Relaxed surfaces of Nb5S8 (P312)

Miller indices refer to the conventional cell with roughly a = 5.8 Å, c = 25.4 Å. A slab's termination, or an adsorbate's site, needn't be the most stable one. Unless it was free, the lattice is the bulk crystal's, which may come from another functional.

A (0001) slab (15 Nb and 24 S atoms, net moment 1.3 μB), relaxed in r2SCAN+rVV10:
39
Lattice="5.78 0 0 -2.89 5.0056 0 0 0 36.8442" pbc="T T F"
S 1.923 0.007 7.386
S 4.813 1.662 7.386
S 1.934 3.337 7.386
Nb 0 0 8.938
Nb 2.89 1.669 8.938
Nb 0 3.337 8.913
S -0.963 1.669 10.516
S 1.926 3.337 10.516
S -0.963 5.005 10.516
Nb 0 3.337 12.083
S 3.851 0.011 13.684
S 0.974 1.665 13.684
S 3.845 3.329 13.684
Nb 0 0 15.236
Nb 2.89 1.669 15.259
Nb 0 3.337 15.278
S 3.848 0.006 16.83
S 0.971 1.671 16.83
S 3.851 3.329 16.83
Nb 0 0 18.422
S 1.932 0.006 20.015
S 4.809 1.671 20.015
S 1.929 3.329 20.015
Nb 0 0 21.608
Nb 2.89 1.669 21.585
Nb 0 3.337 21.567
S 1.929 0.011 23.16
S 4.806 1.665 23.16
S 1.935 3.329 23.16
Nb 0 3.337 24.761
S 0.963 1.669 26.328
S -1.926 3.337 26.328
S 0.963 5.005 26.328
Nb 0 0 27.907
Nb 2.89 1.669 27.906
Nb 0 3.337 27.931
S 3.857 0.007 29.458
S 0.967 1.662 29.458
S 3.846 3.337 29.458
